Relaxed structures: I4/mcm V5Si3(100) on Fm-3m TiN(100)

2 cells of V5Si3(100) on 10 of TiN(100), with [001] along [01-2]; the film is strained by +1.3% and +0.9% in the plane and −0.4% along its normal. The learned potential PET-MAD placed the film on the substrate, for up to three pairs of terminations. DFT then relaxed up to 6 Å on each side of the interface, with the rest of the substrate held and the rest of the film rigid, and the same atoms of each slab alone.

The interface (60 N, 36 Si, 60 Ti and 60 V atoms), relaxed in r2SCAN+rVV10:
216
Lattice="2.9929 8.9787 0 -8.9787 2.9929 0 0 0 40.32" pbc="T T F"
N -8.977 2.992 7.379
N -5.984 2.992 7.379
N -2.991 2.992 7.379
N 0.001 2.992 7.379
N -5.984 5.985 7.379
N -2.991 5.985 7.379
N 0.001 5.985 7.379
N -5.984 8.978 7.379
N -2.991 8.978 7.379
N 0.001 8.978 7.379
Ti -1.496 1.494 7.562
Ti -7.482 4.487 7.562
Ti -4.489 4.487 7.562
Ti -1.496 4.487 7.562
Ti 1.497 4.487 7.562
Ti -4.489 7.48 7.562
Ti -1.496 7.48 7.562
Ti 1.497 7.48 7.562
Ti -4.489 10.473 7.562
Ti -1.496 10.473 7.562
N -1.497 1.495 9.543
N -7.482 4.488 9.543
N -4.49 4.488 9.543
N -1.497 4.488 9.543
N 1.496 4.488 9.543
N -4.49 7.48 9.543
N -1.497 7.481 9.543
N 1.496 7.481 9.543
N -4.49 10.473 9.543
N -1.497 10.473 9.543
Ti -5.988 2.991 9.563
Ti -2.995 2.991 9.563
Ti -0.002 2.991 9.563
Ti -5.988 5.984 9.563
Ti -2.995 5.984 9.563
Ti -0.002 5.984 9.563
Ti -5.988 8.977 9.563
Ti -2.995 8.977 9.563
Ti -0.002 8.977 9.563
Ti 2.991 8.977 9.563
Ti -1.499 1.496 11.643
Ti -7.485 4.489 11.643
Ti -4.492 4.489 11.643
Ti -1.499 4.489 11.643
Ti 1.494 4.489 11.643
Ti -4.492 7.482 11.643
Ti -1.499 7.482 11.643
Ti 1.494 7.482 11.643
Ti -4.492 10.475 11.643
Ti -1.499 10.475 11.643
N -5.986 2.992 11.672
N -2.993 2.992 11.672
N 0 2.992 11.672
N -5.986 5.984 11.672
N -2.993 5.984 11.672
N 0 5.984 11.672
N -5.986 8.977 11.672
N -2.993 8.977 11.672
N 0 8.977 11.672
N 2.992 8.977 11.672
N -4.491 4.492 13.745
N 1.492 4.486 13.744
N 1.5 7.483 13.725
N -1.506 10.473 13.724
N -1.491 1.497 13.754
Ti -8.961 2.992 13.789
Ti -5.986 3.003 13.779
Ti -2.992 3.002 13.776
Ti 0.001 3.003 13.785
N -7.483 4.492 13.781
N -1.5 4.489 13.765
Ti -5.988 5.985 13.803
Ti -2.999 5.975 13.786
Ti -0.008 5.976 13.777
N -4.495 7.479 13.78
N -1.508 7.481 13.754
Ti -5.993 8.969 13.78
Ti -3.017 8.98 13.789
Ti -0.003 8.978 13.758
N -4.492 10.475 13.761
N -2.982 2.98 15.832
Ti 1.481 4.467 15.848
N -0.019 5.999 15.834
Ti 1.535 7.498 15.806
N -0.004 8.979 15.797
Ti -4.493 10.476 15.839
Ti -1.543 10.459 15.805
Ti -1.444 1.478 15.891
N -8.957 2.985 15.927
N -6.008 3.004 15.889
N -0.008 2.991 15.925
Ti -4.482 4.511 15.851
Ti -1.5 4.49 15.895
N -5.99 5.986 15.892
N -2.994 5.988 15.926
Ti -1.557 7.501 15.892
N -5.973 8.968 15.887
N -3.024 8.987 15.926
Ti -7.504 4.487 15.963
Ti -4.476 7.484 15.961
N -4.516 1.504 17.823
Ti -3.063 2.867 17.822
Ti 0.062 6.107 17.828
N 1.512 7.475 17.827
Ti -0.005 8.976 17.791
N 1.444 4.519 17.944
Ti -5.993 5.988 17.909
N -1.501 1.407 17.984
Ti -5.87 3.064 17.974
N -4.442 4.459 17.953
N -1.506 7.574 17.984
Ti -6.11 8.911 17.966
Ti -0.042 3.028 18.065
N -7.465 4.537 18.114
Ti -2.963 5.958 18.067
N -4.52 7.437 18.113
Ti -3.026 9.069 18.067
Ti -5.969 11.888 18.066
N -1.502 4.492 18.216
N -4.498 10.478 18.579
V -1.833 1.104 19.917
V -1.192 7.883 19.916
V -2.48 3.704 20.062
V -7.268 4.702 20.074
V -0.558 5.287 20.068
V -4.733 7.279 20.073
V -6.577 2.295 20.328
V -5.428 9.685 20.326
Si -4.142 1.615 20.66
Si 1.112 7.373 20.662
Si -0.301 2.89 20.836
Si -2.73 6.101 20.838
V -0.107 0.273 21.502
V -4.405 4.147 21.523
V 1.373 4.842 21.521
V -2.923 8.715 21.503
Si -6.005 5.991 22.053
V -2.287 2.244 22.337
Si -6.748 3.743 22.319
V -1.516 4.495 22.345
V -0.745 6.747 22.34
Si -5.263 8.238 22.318
V -0.019 8.984 22.294
Si -4.509 10.48 22.399
V -5.079 1.963 22.993
V 0.656 2.556 23.029
V -3.689 6.434 23.03
V 2.047 7.026 22.993
Si -1.125 0.617 23.808
Si -3.407 3.876 23.821
Si 0.375 5.113 23.821
Si -1.907 8.373 23.809
V -5.715 4.702 24.342
V -6.296 7.28 24.342
V -7.798 2.862 24.426
V -4.214 9.12 24.425
V -3.302 1.352 24.845
V 0.27 7.638 24.844
V -1.218 3.151 24.856
V -1.814 5.838 24.857
Si -5.639 2.124 25.4
Si -7.869 5.367 25.399
Si -4.143 6.613 25.4
Si -6.372 9.856 25.399
V -0.627 0.458 26.249
V -3.902 4.042 26.249
V 0.87 4.947 26.249
V -2.406 8.531 26.249
Si -2.263 2.249 26.942
V -6.754 3.747 26.941
Si -1.515 4.494 26.94
V -6.007 5.993 26.941
Si -0.766 6.739 26.942
V -5.258 8.237 26.941
Si -0.019 8.984 26.94
V -4.51 10.482 26.941
V -4.65 1.797 27.632
V 0.121 2.704 27.633
V -3.153 6.287 27.632
V 1.618 7.193 27.633
Si -8.601 3.116 28.453
Si -4.907 4.376 28.451
Si -7.105 7.606 28.453
Si -3.41 8.865 28.451
V -1.951 0.9 29.02
V -2.575 3.604 29.02
V -0.455 5.39 29.02
V -1.078 8.093 29.02
V -6.481 2.41 29.547
V -7.027 5.089 29.548
V -4.984 6.9 29.547
V -5.53 9.578 29.548
Si -4.125 1.628 30.035
Si -0.4 2.877 30.034
Si -2.628 6.117 30.035
Si 1.097 7.367 30.034
V -0.089 0.28 30.804
V -4.437 4.227 30.801
V 1.408 4.769 30.804
V -2.94 8.716 30.801
V -2.262 2.256 31.57
V -1.514 4.496 31.569
V -0.766 6.745 31.57
V -0.018 8.986 31.569
Si -6.752 3.751 31.738
Si -6.003 5.995 31.741
Si -5.255 8.24 31.738
Si -4.506 10.484 31.741
V -5.011 1.923 32.276
V 0.485 2.588 32.275
V -3.514 6.412 32.276
V 1.982 7.077 32.275
Si -1.051 0.604 32.99
Si -3.481 3.908 32.988
Si 0.446 5.094 32.99
Si -1.985 8.397 32.988

The strained slab of I4/mcm V5Si3(100) alone (36 Si and 60 V atoms), relaxed in r2SCAN+rVV10:
96
Lattice="2.9929 8.9787 0 -8.9787 2.9929 0 0 0 26.88" pbc="T T F"
V -1.924 0.885 6.927
V -2.678 3.631 6.927
V -0.428 5.375 6.927
V -1.182 8.121 6.927
V -6.48 2.404 7.351
V -7.101 5.106 7.351
V -4.984 6.893 7.351
V -5.604 9.595 7.351
Si -4.178 1.637 7.578
Si -0.425 2.88 7.577
Si -2.681 6.126 7.578
Si 1.072 7.369 7.577
V -0.166 0.299 8.425
V -4.436 4.217 8.425
V 1.33 4.789 8.425
V -2.939 8.706 8.425
V -2.301 2.258 9.195
V -1.553 4.503 9.195
V -0.805 6.748 9.195
V -0.056 8.992 9.195
Si -6.791 3.755 9.296
Si -6.042 5.999 9.296
Si -5.294 8.244 9.296
Si -4.546 10.489 9.296
V -5.126 1.953 9.914
V 0.523 2.564 9.914
V -3.63 6.442 9.914
V 2.02 7.053 9.914
Si -1.18 0.637 10.725
Si -3.422 3.879 10.725
Si 0.317 5.127 10.725
Si -1.926 8.369 10.725
V -7.842 2.859 11.351
V -5.739 4.65 11.351
V -6.346 7.348 11.351
V -4.243 9.139 11.351
V -3.345 1.359 11.784
V -1.257 3.157 11.783
V -1.848 5.849 11.784
V 0.239 7.646 11.783
Si -5.676 2.132 12.325
Si -7.906 5.375 12.324
Si -4.179 6.621 12.325
Si -6.409 9.864 12.324
V -0.664 0.466 13.175
V -3.939 4.05 13.175
V 0.833 4.955 13.175
V -2.443 8.54 13.175
Si -2.3 2.258 13.867
V -6.791 3.755 13.866
Si -1.552 4.503 13.865
V -6.044 6.001 13.866
Si -0.803 6.747 13.867
V -5.295 8.245 13.866
Si -0.056 8.992 13.865
V -4.547 10.49 13.866
V -4.687 1.805 14.558
V 0.085 2.712 14.558
V -3.19 6.295 14.558
V 1.581 7.201 14.558
Si -8.638 3.125 15.378
Si -4.944 4.384 15.377
Si -7.142 7.614 15.378
Si -3.447 8.873 15.377
V -1.988 0.908 15.946
V -2.612 3.612 15.946
V -0.492 5.398 15.946
V -1.115 8.101 15.946
V -6.517 2.418 16.473
V -7.063 5.097 16.474
V -5.021 6.908 16.473
V -5.567 9.586 16.474
Si -4.162 1.636 16.961
Si -0.437 2.885 16.96
Si -2.665 6.125 16.961
Si 1.06 7.375 16.96
V -0.126 0.288 17.73
V -4.473 4.235 17.727
V 1.371 4.777 17.73
V -2.977 8.724 17.727
V -2.299 2.264 18.496
V -1.551 4.505 18.494
V -0.802 6.753 18.496
V -0.055 8.994 18.494
Si -6.788 3.759 18.664
Si -6.039 6.003 18.666
Si -5.292 8.248 18.664
Si -4.543 10.492 18.666
V -5.047 1.931 19.202
V 0.449 2.596 19.201
V -3.551 6.42 19.202
V 1.945 7.086 19.201
Si -1.087 0.612 19.915
Si -3.518 3.916 19.913
Si 0.409 5.102 19.915
Si -2.022 8.405 19.913

The interface (60 N, 36 Si, 60 Ti and 60 V atoms), relaxed in r2SCAN+rVV10:
216
Lattice="2.9929 8.9787 0 -8.9787 2.9929 0 0 0 40.32" pbc="T T F"
N -8.977 2.992 7.021
N -5.984 2.992 7.021
N -2.991 2.992 7.021
N 0.001 2.992 7.021
N -5.984 5.985 7.021
N -2.991 5.985 7.021
N 0.001 5.985 7.021
N -5.984 8.978 7.021
N -2.991 8.978 7.021
N 0.001 8.978 7.021
Ti -1.496 1.494 7.204
Ti -7.482 4.487 7.204
Ti -4.489 4.487 7.204
Ti -1.496 4.487 7.204
Ti 1.497 4.487 7.204
Ti -4.489 7.48 7.204
Ti -1.496 7.48 7.204
Ti 1.497 7.48 7.204
Ti -4.489 10.473 7.204
Ti -1.496 10.473 7.204
N -1.497 1.495 9.185
Ti -5.988 2.991 9.205
Ti -2.995 2.991 9.205
Ti -0.002 2.991 9.205
N -7.482 4.488 9.185
N -4.49 4.488 9.185
N -1.497 4.488 9.185
N 1.496 4.488 9.185
Ti -5.988 5.984 9.205
Ti -2.995 5.984 9.205
Ti -0.002 5.984 9.205
N -4.49 7.48 9.185
N -1.497 7.481 9.185
N 1.496 7.481 9.185
Ti -5.988 8.977 9.205
Ti -2.995 8.977 9.205
Ti -0.002 8.977 9.205
Ti 2.991 8.977 9.205
N -4.49 10.473 9.185
N -1.497 10.473 9.185
Ti -1.499 1.496 11.285
N -5.986 2.992 11.314
N -2.993 2.992 11.314
N 0 2.992 11.314
Ti -7.485 4.489 11.285
Ti -4.492 4.489 11.285
Ti -1.499 4.489 11.285
Ti 1.494 4.489 11.285
N -5.986 5.984 11.314
N -2.993 5.984 11.314
N 0 5.984 11.314
Ti -4.492 7.482 11.285
Ti -1.499 7.482 11.285
Ti 1.494 7.482 11.285
N -5.986 8.977 11.314
N -2.993 8.977 11.314
N 0 8.977 11.314
N 2.992 8.977 11.314
Ti -4.492 10.475 11.285
Ti -1.499 10.475 11.285
N -1.495 1.496 13.405
Ti -3.007 2.984 13.449
Ti -0.001 2.999 13.424
N -7.482 4.487 13.391
N -4.489 4.485 13.377
N -1.5 4.489 13.369
Ti -5.988 5.972 13.43
Ti -2.989 5.982 13.437
Ti 0.006 5.994 13.435
N -7.481 7.481 13.399
N -4.482 7.482 13.372
N -1.494 7.486 13.381
N 1.5 7.486 13.412
Ti -5.99 8.979 13.433
Ti -2.982 8.992 13.448
Ti 0.002 8.975 13.446
N -4.485 10.471 13.399
N -1.491 10.472 13.399
Ti -5.978 11.965 13.435
Ti -5.981 2.988 13.454
Ti -1.49 1.477 15.55
N -8.97 2.994 15.484
N -0.012 3.003 15.489
Ti -7.474 4.547 15.516
Ti -4.497 4.467 15.474
Ti -1.499 4.486 15.458
N -5.968 5.993 15.506
N -2.991 5.986 15.517
N -0.004 5.983 15.502
Ti -7.48 7.479 15.541
Ti -4.486 7.48 15.46
Ti -1.48 7.514 15.481
N -5.977 8.969 15.501
Ti -4.506 10.476 15.532
Ti -1.478 10.454 15.523
N -5.979 2.985 15.576
N -2.996 2.978 15.567
Ti 1.507 7.45 15.573
N -2.989 8.986 15.562
N 0.02 8.973 15.598
Ti -8.847 3.075 17.482
Ti -0.107 3.118 17.532
Ti -5.81 5.91 17.544
Ti -3.005 5.986 17.508
Ti -0.212 6.053 17.526
Ti -5.894 8.847 17.53
Ti -5.96 2.97 17.614
Ti -3.036 3.003 17.592
N -1.56 4.522 17.572
N -7.437 4.599 17.634
N -4.434 7.453 17.592
N -1.545 7.51 17.639
Ti -2.962 8.975 17.572
N -1.438 1.496 17.674
N -4.447 4.462 17.658
Ti 0.024 8.983 17.711
N -4.534 10.458 17.691
N -1.49 10.464 17.698
N 1.486 4.473 17.794
N 1.551 7.331 17.765
V 1.201 5.777 19.475
V -7.44 6.037 19.461
V -5.819 10.558 19.525
V -0.764 1.334 19.556
Si -0.622 3.847 20.339
Si -7.352 3.555 20.358
Si -5.661 8.035 20.37
Si 0.832 8.323 20.385
V -5.691 5.514 21.14
V -0.711 6.355 21.148
V -2.258 1.885 21.234
V -4.145 10.021 21.251
Si -3.958 3.7 21.634
Si -3.198 5.94 21.584
Si -2.438 8.188 21.61
Si -1.704 10.435 21.678
V 0.534 2.209 21.92
V 1.309 4.443 21.904
V 2.039 6.671 21.915
V 2.762 8.923 21.924
V -6.287 3.234 22.573
V -1.605 4.184 22.554
V -4.768 7.711 22.577
V -0.129 8.641 22.601
Si -1.333 1.585 23.437
Si -6.548 5.81 23.414
Si 0.156 6.056 23.413
Si -5.078 10.305 23.445
V -2.194 6.848 23.847
V -3.68 2.371 23.891
V -4.2 5.041 23.863
V -2.724 9.507 23.87
V 0.255 3.551 24.428
V -8.14 3.857 24.431
V 1.729 8.03 24.436
V -6.648 8.328 24.431
Si -5.804 3.067 24.963
Si -2.092 4.326 24.959
Si -4.302 7.557 24.967
Si -0.604 8.82 24.975
V -1.845 1.748 25.82
V -6.052 5.646 25.82
V -0.349 6.237 25.82
V -4.556 10.135 25.82
Si 0.541 2.2 26.511
V -3.95 3.699 26.511
Si 1.29 4.445 26.512
V -3.201 5.942 26.511
Si 2.038 6.69 26.511
V -2.453 8.188 26.511
Si 2.787 8.934 26.512
V -1.704 10.432 26.511
V -6.801 3.402 27.203
V -1.096 3.992 27.203
V -5.304 7.892 27.203
V 0.4 8.482 27.203
Si -2.849 2.081 28.04
Si -5.05 5.311 28.041
Si -1.352 6.571 28.04
Si -3.554 9.8 28.041
V -0.519 1.31 28.578
V 0.978 5.799 28.578
V -7.377 6.089 28.58
V -5.881 10.579 28.58
V -4.969 2.793 29.128
V -2.928 4.606 29.127
V -3.473 7.282 29.128
V -1.432 9.096 29.127
Si -7.327 3.578 29.586
Si -0.569 3.82 29.585
Si -5.83 8.067 29.586
Si 0.927 8.31 29.585
V -2.338 1.919 30.422
V -5.553 5.485 30.425
V -0.842 6.408 30.422
V -4.056 9.974 30.425
V 0.542 2.202 31.133
V 1.289 4.446 31.134
V 2.038 6.692 31.133
V 2.785 8.936 31.134
Si -3.946 3.699 31.323
Si -3.196 5.945 31.323
Si -2.449 8.189 31.323
Si -1.7 10.435 31.323
V -6.435 3.283 31.821
V -1.457 4.117 31.821
V -4.938 7.772 31.821
V 0.039 8.607 31.821
Si -1.43 1.616 32.719
Si -6.467 5.786 32.716
Si 0.066 6.105 32.719
Si -4.97 10.276 32.716
V 0.217 3.565 33.355
V -8.111 3.845 33.361
V 1.714 8.055 33.355
V -6.615 8.334 33.361

The strained slab of I4/mcm V5Si3(100) alone (36 Si and 60 V atoms), relaxed in r2SCAN+rVV10:
96
Lattice="2.9929 8.9787 0 -8.9787 2.9929 0 0 0 26.88" pbc="T T F"
V -0.477 1.301 6.514
V 1.02 5.791 6.514
V -7.296 6.071 6.514
V -5.8 10.559 6.514
Si -7.208 3.546 7.231
Si -0.565 3.825 7.231
Si -5.711 8.035 7.231
Si 0.931 8.315 7.231
V -2.126 1.851 8.135
V -5.646 5.52 8.135
V -0.63 6.341 8.135
V -4.15 10.009 8.135
Si -3.886 3.685 8.567
Si -3.138 5.93 8.567
Si -2.39 8.175 8.567
Si -1.642 10.419 8.567
V 0.603 2.189 8.835
V 1.351 4.433 8.835
V 2.099 6.678 8.835
V 2.848 8.923 8.835
V -6.239 3.223 9.487
V -1.533 4.148 9.488
V -4.743 7.712 9.487
V -0.037 8.638 9.488
Si -1.258 1.562 10.366
Si -6.515 5.808 10.366
Si 0.239 6.052 10.366
Si -5.019 10.298 10.366
V -3.618 2.348 10.799
V -4.156 5.022 10.8
V -2.121 6.838 10.799
V -2.659 9.511 10.8
V 0.301 3.536 11.37
V -8.075 3.834 11.369
V 1.798 8.026 11.37
V -6.578 8.323 11.369
Si -5.736 3.055 11.886
Si -2.037 4.315 11.887
Si -4.24 7.544 11.886
Si -0.541 8.804 11.887
V -1.783 1.735 12.748
V -5.99 5.634 12.748
V -0.287 6.225 12.748
V -4.494 10.123 12.748
Si 0.604 2.188 13.439
V -3.888 3.686 13.44
Si 1.353 4.432 13.441
V -3.139 5.93 13.44
Si 2.1 6.677 13.439
V -2.391 8.175 13.44
Si 2.849 8.921 13.441
V -1.642 10.419 13.44
V -6.738 3.39 14.132
V -1.034 3.98 14.132
V -5.242 7.879 14.132
V 0.462 8.469 14.132
Si -2.787 2.069 14.969
Si -4.988 5.299 14.97
Si -1.29 6.558 14.969
Si -3.492 9.788 14.97
V -0.457 1.297 15.507
V 1.04 5.787 15.507
V -7.315 6.077 15.508
V -5.819 10.566 15.508
V -4.907 2.781 16.057
V -2.866 4.594 16.056
V -3.411 7.27 16.057
V -1.37 9.083 16.056
Si -7.265 3.565 16.514
Si -0.507 3.808 16.514
Si -5.768 8.055 16.514
Si 0.989 8.297 16.514
V -2.276 1.906 17.351
V -5.491 5.472 17.353
V -0.78 6.396 17.351
V -3.994 9.961 17.353
V 0.604 2.19 18.061
V 1.351 4.434 18.062
V 2.1 6.679 18.061
V 2.847 8.923 18.062
Si -3.884 3.687 18.251
Si -3.134 5.933 18.251
Si -2.387 8.176 18.251
Si -1.638 10.422 18.251
V -6.373 3.27 18.75
V -1.395 4.105 18.749
V -4.876 7.759 18.75
V 0.101 8.594 18.749
Si -1.368 1.603 19.647
Si -6.404 5.774 19.645
Si 0.128 6.093 19.647
Si -4.908 10.263 19.645
V 0.28 3.553 20.284
V -8.049 3.832 20.289
V 1.776 8.042 20.284
V -6.553 8.322 20.289

The interface (60 N, 36 Si, 60 Ti and 60 V atoms), relaxed in r2SCAN+rVV10:
216
Lattice="2.9929 8.9787 0 -8.9787 2.9929 0 0 0 38.4" pbc="T T F"
N -8.977 2.992 6.629
N -5.984 2.992 6.629
N -2.991 2.992 6.629
N 0.001 2.992 6.629
N -5.984 5.985 6.629
N -2.991 5.985 6.629
N 0.001 5.985 6.629
N -5.984 8.978 6.629
N -2.991 8.978 6.629
N 0.001 8.978 6.629
Ti -1.496 1.494 6.812
Ti -7.482 4.487 6.812
Ti -4.489 4.487 6.812
Ti -1.496 4.487 6.812
Ti 1.497 4.487 6.812
Ti -4.489 7.48 6.812
Ti -1.496 7.48 6.812
Ti 1.497 7.48 6.812
Ti -4.489 10.473 6.812
Ti -1.496 10.473 6.812
N -1.497 1.495 8.793
Ti -5.988 2.991 8.813
Ti -2.995 2.991 8.813
Ti -0.002 2.991 8.813
N -7.482 4.488 8.793
N -4.49 4.488 8.793
N -1.497 4.488 8.793
N 1.496 4.488 8.793
Ti -5.988 5.984 8.813
Ti -2.995 5.984 8.813
Ti -0.002 5.984 8.813
N -4.49 7.48 8.793
N -1.497 7.481 8.793
N 1.496 7.481 8.793
Ti -5.988 8.977 8.813
Ti -2.995 8.977 8.813
Ti -0.002 8.977 8.813
Ti 2.991 8.977 8.813
N -4.49 10.473 8.793
N -1.497 10.473 8.793
Ti -1.499 1.496 10.893
N -5.986 2.992 10.922
N -2.993 2.992 10.922
N 0 2.992 10.922
Ti -7.485 4.489 10.893
Ti -4.492 4.489 10.893
Ti -1.499 4.489 10.893
Ti 1.494 4.489 10.893
N -5.986 5.984 10.922
N -2.993 5.984 10.922
N 0 5.984 10.922
Ti -4.492 7.482 10.893
Ti -1.499 7.482 10.893
Ti 1.494 7.482 10.893
N -5.986 8.977 10.922
N -2.993 8.977 10.922
N 0 8.977 10.922
N 2.992 8.977 10.922
Ti -4.492 10.475 10.893
Ti -1.499 10.475 10.893
N -4.49 1.5 12.99
N -1.497 1.496 13.02
Ti -5.987 2.987 13.031
Ti -2.994 2.992 13.023
Ti -0.001 2.997 13.031
N -7.484 4.489 12.983
N -4.491 4.488 13.02
N -1.499 4.485 12.99
N 1.494 4.49 13.016
Ti -5.987 5.989 13.037
Ti -2.995 5.981 13.033
Ti 0.001 5.985 13.026
N -4.493 7.481 13.009
N -1.498 7.481 13.012
N 1.498 7.482 13.009
Ti -5.987 8.978 13.032
Ti -2.996 8.977 13.026
Ti 0 8.982 13.033
Ti 2.992 8.974 13.038
N -4.49 10.473 13.015
Ti -4.475 1.519 15.075
N -8.974 2.992 15.143
N -5.99 2.994 15.127
N 0.002 2.991 15.127
Ti -7.484 4.489 15.07
Ti -1.514 4.465 15.075
N -5.994 5.985 15.144
N -2.992 5.979 15.118
N 0.001 5.985 15.111
Ti -7.461 7.516 15.138
Ti -4.502 7.467 15.119
Ti 1.506 7.497 15.119
N -2.997 8.979 15.111
N -0.004 8.984 15.118
Ti -4.513 10.44 15.138
Ti -1.498 1.488 15.18
N -2.994 2.992 15.155
Ti -4.491 4.496 15.18
Ti -1.498 7.482 15.154
N -5.987 8.978 15.187
N -4.494 1.562 17.169
Ti -8.863 2.996 17.195
Ti -6.085 3.034 17.166
Ti 0.097 2.95 17.166
N -1.493 4.423 17.17
N -7.484 4.489 17.182
Ti -2.957 5.914 17.176
Ti -6.104 5.981 17.197
Ti -0.047 5.978 17.155
N -4.512 7.426 17.235
N -1.497 7.482 17.241
N 1.517 7.538 17.236
Ti -2.949 8.985 17.155
Ti -0.037 9.049 17.176
N -1.444 1.466 17.299
Ti -2.994 2.994 17.297
N -4.544 4.518 17.299
N 1.461 4.543 17.311
Ti -5.987 8.978 17.33
N -4.456 10.421 17.311
Si -4.679 1.83 18.974
Si -1.307 4.152 18.974
Si -4.006 7.306 18.977
Si 1.01 7.655 18.977
V -1.169 1.335 19.326
V -4.818 4.651 19.328
V -1.498 7.483 19.261
V 0.805 5.269 19.525
V -3.797 9.692 19.527
Si -7.481 4.488 20.088
Si -6.49 6.59 20.118
Si -5.48 11.365 20.118
Si -5.985 8.977 20.162
V -2.992 2.991 20.315
V -2.558 5.545 20.347
V -0.435 9.418 20.348
V -5.986 2.677 20.899
V 0.002 3.306 20.899
V -4.364 7.183 21.23
V 1.374 7.779 21.23
Si -0.449 5.917 21.664
Si -2.542 9.044 21.665
Si -1.778 1.473 21.821
Si -4.206 4.509 21.821
V -8.473 3.596 22.307
V -6.489 5.38 22.307
V -7.039 8.04 22.261
V -4.931 9.914 22.261
V -4.032 2.065 22.805
V -1.952 3.917 22.805
V -2.585 6.582 22.87
V -0.406 8.379 22.869
Si -6.361 2.862 23.36
Si 0.377 3.12 23.359
Si -4.92 7.372 23.461
Si 1.928 7.589 23.461
V -1.354 1.199 24.221
V -4.63 4.783 24.221
V 0.142 5.688 24.221
V -3.133 9.272 24.221
Si -2.99 2.99 24.913
V -7.482 4.488 24.912
Si -2.243 5.235 24.911
V -6.734 6.733 24.912
Si -1.494 7.48 24.913
V -5.985 8.977 24.912
Si -0.746 9.725 24.911
V -5.238 11.223 24.912
V -5.377 2.538 25.604
V -0.606 3.444 25.604
V -3.881 7.027 25.604
V 0.89 7.934 25.604
Si -0.364 0.871 26.454
Si -5.618 5.111 26.453
Si 1.132 5.36 26.454
Si -4.121 9.601 26.453
V -2.681 1.642 26.999
V -3.302 4.343 26.998
V -1.185 6.131 26.999
V -1.805 8.833 26.998
V -7.163 3.136 27.41
V -7.798 5.842 27.412
V -5.666 7.625 27.41
V -6.302 10.331 27.412
Si -4.848 2.363 28.052
Si -1.135 3.618 28.052
Si -3.351 6.853 28.052
Si 0.361 8.107 28.052
V -0.915 1.054 28.829
V -5.064 4.931 28.83
V 0.582 5.543 28.829
V -3.568 9.42 28.83
Si -7.478 4.489 29.459
Si -6.729 6.734 29.456
Si -5.981 8.978 29.459
Si -5.233 11.223 29.456
V -2.993 2.991 29.623
V -2.241 5.235 29.622
V -1.497 7.481 29.623
V -0.745 9.724 29.622
V -5.905 2.715 30.33
V -0.074 3.268 30.33
V -4.409 7.204 30.33
V 1.422 7.758 30.33
Si -1.806 1.353 31.168
Si -4.173 4.636 31.169
Si -0.309 5.842 31.168
Si -2.677 9.125 31.169
V -8.474 3.567 31.439
V -6.486 5.407 31.439
V -6.977 8.057 31.439
V -4.989 9.896 31.439
V -4.093 2.118 31.812
V -1.886 3.878 31.815
V -2.596 6.607 31.812
V -0.39 8.367 31.815

The strained slab of I4/mcm V5Si3(100) alone (36 Si and 60 V atoms), relaxed in r2SCAN+rVV10:
96
Lattice="2.9929 8.9787 0 -8.9787 2.9929 0 0 0 26.88" pbc="T T F"
Si -4.947 2.398 6.957
Si -1.031 3.587 6.957
Si -3.45 6.888 6.957
Si 0.466 8.077 6.956
V -0.976 1.076 7.678
V -5.001 4.911 7.678
V 0.52 5.565 7.678
V -3.505 9.401 7.678
Si -7.478 4.488 8.211
Si -6.73 6.734 8.212
Si -5.982 8.978 8.211
Si -5.234 11.223 8.212
V -2.989 2.992 8.364
V -2.241 5.236 8.364
V -1.492 7.482 8.364
V -0.745 9.726 8.364
V -5.921 2.722 9.128
V -0.057 3.261 9.127
V -4.425 7.212 9.128
V 1.44 7.75 9.127
Si -1.871 1.372 9.906
Si -4.107 4.611 9.906
Si -0.375 5.861 9.906
Si -2.611 9.101 9.906
V -8.498 3.581 10.412
V -6.459 5.395 10.413
V -7.002 8.07 10.412
V -4.963 9.884 10.413
V -4.048 2.097 10.914
V -1.931 3.885 10.914
V -2.552 6.587 10.914
V -0.434 8.374 10.914
Si -6.375 2.871 11.492
Si 0.395 3.11 11.492
Si -4.878 7.36 11.492
Si 1.891 7.599 11.492
V -1.352 1.198 12.322
V -4.628 4.782 12.322
V 0.144 5.687 12.322
V -3.131 9.271 12.322
Si -2.988 2.989 13.015
V -7.48 4.487 13.014
Si -2.241 5.234 13.013
V -6.732 6.733 13.014
Si -1.492 7.479 13.015
V -5.983 8.977 13.014
Si -0.744 9.724 13.013
V -5.236 11.222 13.014
V -5.375 2.537 13.706
V -0.604 3.443 13.706
V -3.879 7.026 13.706
V 0.892 7.933 13.706
Si -0.362 0.87 14.555
Si -5.616 5.11 14.555
Si 1.134 5.36 14.555
Si -4.119 9.6 14.555
V -2.679 1.641 15.101
V -3.3 4.342 15.099
V -1.182 6.131 15.101
V -1.803 8.832 15.099
V -7.161 3.135 15.512
V -7.796 5.841 15.513
V -5.664 7.625 15.512
V -6.3 10.331 15.513
Si -4.846 2.362 16.154
Si -1.133 3.617 16.154
Si -3.349 6.852 16.154
Si 0.363 8.107 16.154
V -0.912 1.053 16.931
V -5.062 4.93 16.931
V 0.584 5.542 16.931
V -3.566 9.42 16.931
Si -7.476 4.488 17.561
Si -6.727 6.733 17.558
Si -5.979 8.978 17.561
Si -5.231 11.222 17.558
V -2.991 2.99 17.724
V -2.239 5.234 17.723
V -1.495 7.48 17.724
V -0.743 9.723 17.723
V -5.903 2.714 18.431
V -0.072 3.268 18.432
V -4.407 7.203 18.431
V 1.424 7.757 18.432
Si -1.804 1.352 19.27
Si -4.171 4.635 19.271
Si -0.307 5.841 19.27
Si -2.675 9.124 19.271
V -8.472 3.567 19.54
V -6.484 5.406 19.541
V -6.975 8.056 19.54
V -4.987 9.895 19.541
V -4.091 2.117 19.913
V -1.884 3.877 19.916
V -2.594 6.606 19.913
V -0.388 8.367 19.916
